Relaxed structures: P4/mmm NbIr(101) on P63/mmc Ru(10-11)

4 cells of NbIr(101) on 4 of Ru(10-11), with [1-1-1] along [1-210]; the film is strained by −0.3% and −3.8% in the plane and +1.9% along its normal. The learned potential PET-MAD placed the film on the substrate, for up to three pairs of terminations. DFT then relaxed up to 6 Å on each side of the interface, with the rest of the substrate held and the rest of the film rigid, and the same atoms of each slab alone.

The interface (24 Ir, 24 Nb and 48 Ru atoms), relaxed in r2SCAN+rVV10:
96
Lattice="-5.3983 0 0 0 -9.7305 0 0 0 38.4" pbc="T T F"
Ru -2.7 -5.038 7.043
Ru -0.001 -5.038 7.043
Ru -4.05 -0.173 7.043
Ru -1.351 -0.173 7.043
Ru -4.049 -7.259 7.327
Ru -1.35 -7.259 7.327
Ru -2.699 -2.393 7.327
Ru 0 -2.393 7.327
Ru -2.701 -8.813 8.999
Ru -0.002 -8.813 8.999
Ru -4.051 -3.947 8.999
Ru -1.352 -3.947 8.999
Ru -2.7 -6.187 9.303
Ru 0 -6.187 9.303
Ru -4.049 -1.321 9.303
Ru -1.35 -1.321 9.303
Ru -4.049 -7.674 11.053
Ru -1.35 -7.674 11.053
Ru -2.7 -2.808 11.053
Ru -0.001 -2.808 11.053
Ru -4.049 -5.054 11.389
Ru -1.35 -5.054 11.389
Ru -2.7 -0.189 11.389
Ru 0 -0.189 11.389
Ru -5.397 -6.551 13.092
Ru -2.699 -6.547 13.098
Ru -4.052 -1.669 13.081
Ru -1.352 -1.664 13.076
Ru -4.049 -8.773 13.437
Ru -1.342 -8.773 13.439
Ru -5.397 -3.924 13.41
Ru -2.709 -3.92 13.418
Ru -4.053 -5.404 15.136
Ru -1.349 -5.399 15.103
Ru -2.708 -0.527 15.147
Ru -5.388 -0.519 15.158
Ru -1.345 -2.806 15.444
Ru -5.395 -7.681 15.517
Ru -2.71 -7.66 15.525
Ru -4.047 -2.784 15.456
Ru -1.361 -9.174 17.229
Ru -5.386 -4.279 17.208
Ru -2.701 -4.279 17.179
Ru -4.04 -9.197 17.346
Ru -2.7 -1.742 17.432
Ru -0.016 -1.714 17.407
Ru -4.065 -6.485 17.527
Ru -1.331 -6.478 17.458
Nb -4.06 -3.029 19.434
Ir -1.373 -2.996 19.414
Nb -1.282 -7.883 19.585
Nb -2.741 -5.453 19.636
Ir 0 -5.401 19.595
Nb -5.337 -0.588 19.644
Ir -2.675 -0.46 19.592
Ir -4.018 -7.851 19.744
Ir -1.262 -9.397 21.931
Ir -2.588 -6.956 21.941
Ir -3.966 -4.511 21.902
Nb -1.277 -4.523 21.948
Ir -5.317 -2.127 21.876
Nb -2.611 -2.102 21.864
Nb -3.953 -9.431 22.026
Nb -5.295 -6.963 22.003
Ir -5.281 -8.522 24.263
Nb -2.582 -8.521 24.262
Nb -3.931 -6.088 24.262
Ir -1.232 -6.09 24.263
Nb -5.281 -3.656 24.262
Ir -2.581 -3.657 24.263
Ir -3.931 -1.224 24.263
Nb -1.232 -1.223 24.262
Ir -3.849 -7.662 26.601
Nb -1.15 -7.661 26.6
Ir -5.198 -5.229 26.601
Nb -2.5 -5.228 26.6
Nb -3.849 -2.795 26.6
Ir -1.15 -2.797 26.601
Nb -5.199 -0.363 26.6
Ir -2.499 -0.364 26.601
Nb -3.801 -9.182 28.872
Nb -5.15 -6.749 28.872
Nb -1.101 -4.316 28.872
Nb -2.451 -1.884 28.872
Ir -1.11 -9.222 29.087
Ir -2.459 -6.789 29.087
Ir -3.809 -4.357 29.087
Ir -5.159 -1.924 29.087
Ir -4.446 -7.963 31.157
Ir -0.398 -5.531 31.157
Ir -1.747 -3.098 31.157
Ir -3.097 -0.665 31.157
Nb -1.744 -7.974 31.354
Nb -3.094 -5.541 31.354
Nb -4.443 -3.109 31.354
Nb -0.395 -0.676 31.354

The strained slab of P4/mmm NbIr(101) alone (24 Ir and 24 Nb atoms), relaxed in r2SCAN+rVV10:
48
Lattice="-5.3983 0 0 0 -9.7305 0 0 0 25.6" pbc="T T F"
Nb -1.907 -8.182 6.847
Nb -3.257 -5.749 6.847
Nb -4.606 -3.317 6.847
Nb -0.557 -0.885 6.847
Ir -4.612 -8.19 7.115
Ir -0.564 -5.757 7.116
Ir -1.913 -3.324 7.117
Ir -3.263 -0.892 7.116
Ir -1.162 -9.347 9.151
Ir -2.511 -6.914 9.151
Ir -3.86 -4.482 9.151
Ir -5.21 -2.049 9.151
Nb -3.857 -9.373 9.39
Nb -5.206 -6.941 9.39
Nb -1.157 -4.509 9.39
Nb -2.508 -2.075 9.39
Ir -5.177 -8.476 11.632
Nb -2.478 -8.474 11.631
Nb -3.828 -6.042 11.631
Ir -1.128 -6.043 11.632
Nb -5.177 -3.609 11.631
Ir -2.478 -3.61 11.632
Ir -3.827 -1.178 11.632
Nb -1.129 -1.176 11.631
Ir -3.745 -7.615 13.97
Nb -1.046 -7.614 13.969
Ir -5.095 -5.183 13.97
Nb -2.396 -5.181 13.969
Ir -1.046 -2.75 13.97
Nb -3.745 -2.749 13.969
Nb -5.095 -0.316 13.969
Ir -2.396 -0.317 13.97
Nb -3.697 -9.135 16.241
Nb -5.046 -6.702 16.241
Nb -0.998 -4.27 16.241
Nb -2.347 -1.837 16.241
Ir -1.006 -9.175 16.456
Ir -2.356 -6.742 16.456
Ir -3.705 -4.31 16.456
Ir -5.055 -1.877 16.456
Ir -4.343 -7.916 18.526
Ir -0.294 -5.484 18.526
Ir -1.643 -3.051 18.526
Ir -2.993 -0.619 18.526
Nb -1.64 -7.927 18.723
Nb -2.99 -5.495 18.723
Nb -4.339 -3.062 18.723
Nb -0.291 -0.629 18.723
